Relaxed structures from a DFT study of N on O's site in amorphous In-Zn oxide (In:Zn = 2:1)

They can include metastable forms and reference structures, such as a clean host or a free molecule. Learned potentials proposed many of the starting structures, and made any amorphous part.

A periodic cell (In48NO95Zn24, charge -1), relaxed in HSE06:
168
Lattice="12.9793 0 0 0 12.9793 0 0 0 12.9793" pbc="T T T"
N 0.892 4.321 0.011
O 10.539 5.136 0.077
In 7.417 1.571 0.238
Zn 10.337 3.238 0.43
In 4.356 7.654 0.431
In 12.537 10.966 0.497
O 0.387 1.628 0.553
O 4.791 5.667 0.6
O 2.303 7.036 0.568
In 10.334 8.598 0.614
O 10.914 12.451 0.568
Zn 7.661 6.76 0.727
Zn 7.157 9.954 0.792
O 9.014 10.434 0.817
O 5.329 1.335 0.898
In 2.761 4.895 0.891
O 12.094 7.161 0.874
O 6.336 8.205 1.016
O 8.525 3.067 1.051
O 3.986 9.645 1.09
Zn 1.914 0.513 1.298
O 7.708 0.122 1.745
In 5.624 12.332 1.745
In 0.39 3.25 1.896
Zn 0.836 7.183 1.87
O 11.508 9.769 1.902
O 0.767 11.926 1.943
O 9.29 7.312 1.95
In 2.295 10.425 2.006
O 3.462 12.323 2.123
O 11.293 3.719 2.182
In 10.838 5.843 2.206
In 9.638 12.084 2.264
O 2.194 2.022 2.544
O 7.195 5.753 2.5
O 3.898 4.085 2.558
O 1.062 5.28 2.614
Zn 8.144 4.027 2.66
O 6.427 10.59 2.663
In 4.289 2.08 2.757
In 5.202 5.605 2.807
In 5.085 9.051 2.887
O 3.969 7.292 2.952
O 1.184 8.817 2.996
O 9.665 1.121 3.445
Zn 12.849 12.775 3.488
O 5.497 0.53 3.588
O 12.787 1.838 3.574
O 11.891 6.957 3.713
In 12.095 9.074 3.694
O 11.247 11.788 3.792
In 7.567 0.95 3.862
O 9.463 5.192 3.924
In 8.297 7.059 3.875
In 10.938 2.628 4.009
O 3.515 10.175 3.964
O 7.288 3.014 4.064
O 8.481 11.823 4.057
Zn 3.317 12.355 4.062
Zn 2.614 8.142 4.265
O 6.453 8.211 4.291
In 0.376 5.681 4.526
In 7.443 10.136 4.522
O 9.125 8.877 4.649
In 1.489 2.106 4.784
O 3.64 2.192 4.847
O 1.359 12.909 4.801
O 5.394 5.084 4.865
O 11.858 4.232 5.087
In 10.027 12.568 5.297
O 1.631 4.237 5.422
Zn 7.284 4.344 5.431
O 1.388 7.205 5.648
In 3.701 4.17 5.663
O 12.022 9.345 5.71
O 3.927 8.223 5.84
O 10.739 1.497 5.94
O 7.643 6.269 5.859
In 5.587 6.942 5.937
O 8.056 0.627 6.024
In 10.268 5.151 5.968
O 3.6 12.321 5.987
In 4.066 10.279 6.101
O 6.249 10.668 6.171
Zn 4.255 1.209 6.399
In 10.101 9.134 6.461
Zn 0.46 8.632 6.776
In 1.511 12.175 6.757
O 8.738 3.971 6.878
O 10.182 7.007 6.876
O 9.911 11.215 6.904
O 0.835 2.199 6.968
Zn 2.794 7.087 7.047
O 1.885 10.104 7.015
Zn 6.825 12.508 7.02
O 4.111 5.683 7.092
Zn 0.635 4.228 7.244
Zn 12.117 1.378 7.303
In 9.129 1.973 7.257
O 3.598 2.893 7.355
Zn 8.104 7.1 7.599
O 12.648 12.521 7.657
O 5.392 0.62 7.801
O 11.776 4.708 7.878
O 6.069 7.629 7.859
O 8.504 9.106 7.976
In 6.441 9.692 8.195
O 4.396 10.414 8.252
O 0.023 7.671 8.446
O 2.347 12.976 8.573
O 10.823 1.89 8.705
In 2.122 2.098 8.707
O 6.239 3.844 8.656
O 1.872 4.84 8.703
In 11.149 6.613 8.704
In 4.121 4.388 8.809
In 9.17 11.18 8.821
O 7.133 11.601 8.753
O 8.067 1.345 8.919
Zn 8.037 4.456 8.852
O 2.932 7.796 8.908
In 2.472 9.823 9.077
In 4.266 12.353 9.137
O 8.733 6.328 9.335
In 6.104 1.92 9.399
Zn 1.36 6.544 9.436
O 10.556 8.512 9.516
In 12.54 12.211 9.64
O 0.575 10.362 9.745
In 11.6 3.538 9.755
In 4.896 7.535 9.812
O 3.868 2.397 9.927
O 0.538 2.458 10.082
O 10.475 12.304 10.072
O 9.313 3.72 10.167
O 6.462 8.816 10.2
In 8.542 8.398 10.323
In 9.477 1.488 10.421
O 4.636 5.608 10.41
In 12.317 8.885 10.431
O 11.483 5.514 10.527
O 5.478 0.188 10.611
O 3.308 11.08 10.649
O 8.504 10.51 10.754
Zn 6.959 11.905 11.044
O 0.622 7.38 11.143
In 9.273 5.469 11.418
O 3.873 8.453 11.521
O 6.341 2.618 11.585
O 0.015 12.419 11.62
Zn 1.903 11.878 11.717
O 8.377 0.274 11.792
O 10.915 2.248 11.775
In 4.43 1.566 11.947
In 1.52 2.613 11.943
In 5.56 4.554 11.96
In 9.772 11.484 12.049
O 9.185 7.584 12.11
O 11.349 9.87 12.068
Zn 4.475 10.281 12.08
O 7.359 5.532 12.219
Zn 1.918 8.406 12.188
O 2.584 0.67 12.3
In 12.549 5.787 12.343
O 3.574 3.439 12.467
Zn 11.96 0.848 12.568
O 6.017 11.247 12.743
O 1.468 10.191 12.904

A periodic cell (In48O96Zn24), relaxed in r2SCAN:
168
Lattice="12.9793 0 0 0 12.9793 0 0 0 12.9793" pbc="T T T"
O 10.582 5.144 0.064
In 7.43 1.593 0.258
Zn 10.36 3.241 0.41
O 0.405 1.743 0.501
In 4.313 7.644 0.484
In 12.555 10.991 0.457
O 4.764 5.638 0.632
O 2.219 7.01 0.607
In 10.334 8.628 0.589
O 10.928 12.491 0.573
Zn 7.681 6.78 0.748
O 12.09 7.223 0.819
Zn 7.159 9.936 0.787
O 9.008 10.444 0.803
O 5.335 1.37 0.931
In 2.72 4.916 1.011
O 6.329 8.194 1.027
O 8.555 3.099 1.052
O 3.996 9.662 1.101
Zn 1.933 0.536 1.278
In 5.64 12.324 1.739
O 7.714 0.128 1.756
Zn 0.74 7.313 1.914
O 9.3 7.335 1.944
O 11.506 9.812 1.866
O 0.767 11.992 1.904
In 0.376 3.197 1.974
In 2.311 10.482 2.019
O 3.475 12.364 2.128
O 11.299 3.711 2.16
In 10.854 5.865 2.19
In 9.658 12.048 2.258
O 2.185 2.039 2.535
O 1.056 5.187 2.512
O 7.236 5.749 2.506
Zn 8.19 4.037 2.674
O 3.88 4.109 2.684
O 6.468 10.588 2.663
In 4.297 2.081 2.768
In 5.241 5.612 2.83
O 3.961 7.293 2.929
In 5.107 9.06 2.903
O 1.186 8.917 3.026
O 9.722 1.044 3.441
Zn 12.87 12.743 3.501
O 5.492 0.498 3.622
O 12.764 1.79 3.591
O 12.061 7.032 3.56
In 12.054 9.256 3.728
O 11.322 11.665 3.844
In 7.586 0.92 3.872
O 9.531 5.211 3.919
In 8.337 7.066 3.896
In 10.913 2.63 4.004
O 3.556 10.208 3.97
O 7.385 3.001 4.086
O 8.522 11.804 4.059
Zn 3.43 12.385 4.082
Zn 2.613 8.182 4.259
O 6.478 8.201 4.304
In 0.417 5.688 4.48
In 7.474 10.127 4.541
O 9.196 8.89 4.645
In 1.488 2.081 4.803
O 1.387 12.889 4.786
O 3.647 2.161 4.852
O 5.457 5.06 4.884
O 11.906 4.237 5.045
In 10.071 12.556 5.302
O 1.645 4.235 5.395
Zn 7.306 4.336 5.453
In 3.724 4.162 5.63
O 1.408 7.204 5.628
O 3.939 8.216 5.821
O 12.037 9.35 5.761
O 10.736 1.522 5.931
O 7.673 6.268 5.868
O 8.052 0.605 6.027
In 10.313 5.118 6.001
In 5.606 6.934 5.958
O 3.618 12.335 6.021
In 4.074 10.278 6.107
O 6.263 10.674 6.183
Zn 4.278 1.215 6.412
In 10.115 9.139 6.514
Zn 0.492 8.625 6.77
In 1.516 12.167 6.757
O 8.738 3.975 6.899
O 10.192 7.006 6.86
O 9.905 11.228 6.921
O 0.83 2.209 6.961
Zn 2.8 7.096 7.034
O 1.902 10.089 7.007
Zn 6.813 12.506 7.029
O 4.103 5.681 7.079
Zn 0.634 4.243 7.206
Zn 12.115 1.387 7.287
In 9.111 1.963 7.259
O 3.612 2.894 7.359
Zn 8.115 7.092 7.6
O 12.628 12.522 7.627
O 5.393 0.636 7.828
O 11.77 4.712 7.837
O 6.077 7.604 7.895
O 8.486 9.1 7.989
In 6.433 9.69 8.212
O 4.395 10.41 8.259
O 0.048 7.685 8.444
O 2.314 12.973 8.614
O 10.828 1.887 8.69
In 2.119 2.113 8.7
O 6.24 3.867 8.681
O 1.849 4.815 8.7
In 11.159 6.634 8.688
In 4.115 4.404 8.809
Zn 8.041 4.474 8.845
In 9.162 11.23 8.834
O 7.101 11.616 8.781
O 8.061 1.321 8.929
O 2.941 7.774 8.903
In 2.483 9.81 9.085
In 4.265 12.356 9.158
O 8.757 6.334 9.333
In 6.108 1.935 9.425
Zn 1.374 6.535 9.411
O 10.565 8.557 9.464
In 12.576 12.276 9.637
In 11.592 3.541 9.737
In 4.897 7.533 9.843
O 0.606 10.412 9.76
O 3.819 2.445 9.993
O 0.52 2.465 10.088
O 10.491 12.354 10.087
O 9.307 3.721 10.163
O 6.448 8.843 10.242
In 8.546 8.42 10.308
In 9.486 1.486 10.426
In 12.331 8.923 10.395
O 11.493 5.522 10.495
O 4.58 5.605 10.451
O 5.473 0.218 10.642
O 3.34 11.064 10.666
O 8.503 10.533 10.756
Zn 6.946 11.907 11.04
O 0.642 7.388 11.118
In 9.278 5.48 11.41
O 6.308 2.658 11.618
O 3.85 8.435 11.552
O 0.04 12.455 11.64
Zn 1.925 11.857 11.712
O 8.362 0.292 11.801
O 10.941 2.275 11.764
In 1.547 2.62 11.901
In 4.417 1.583 11.987
In 5.579 4.599 11.975
O 11.35 9.901 12.033
In 9.775 11.52 12.046
O 9.215 7.59 12.087
Zn 4.498 10.259 12.088
O 7.371 5.574 12.236
Zn 1.908 8.407 12.199
O 2.587 0.641 12.319
In 12.525 5.882 12.292
Zn 11.971 0.874 12.572
O 3.417 3.426 12.59
O 6.028 11.247 12.745
O 0.841 4.384 12.895
O 1.484 10.188 12.903
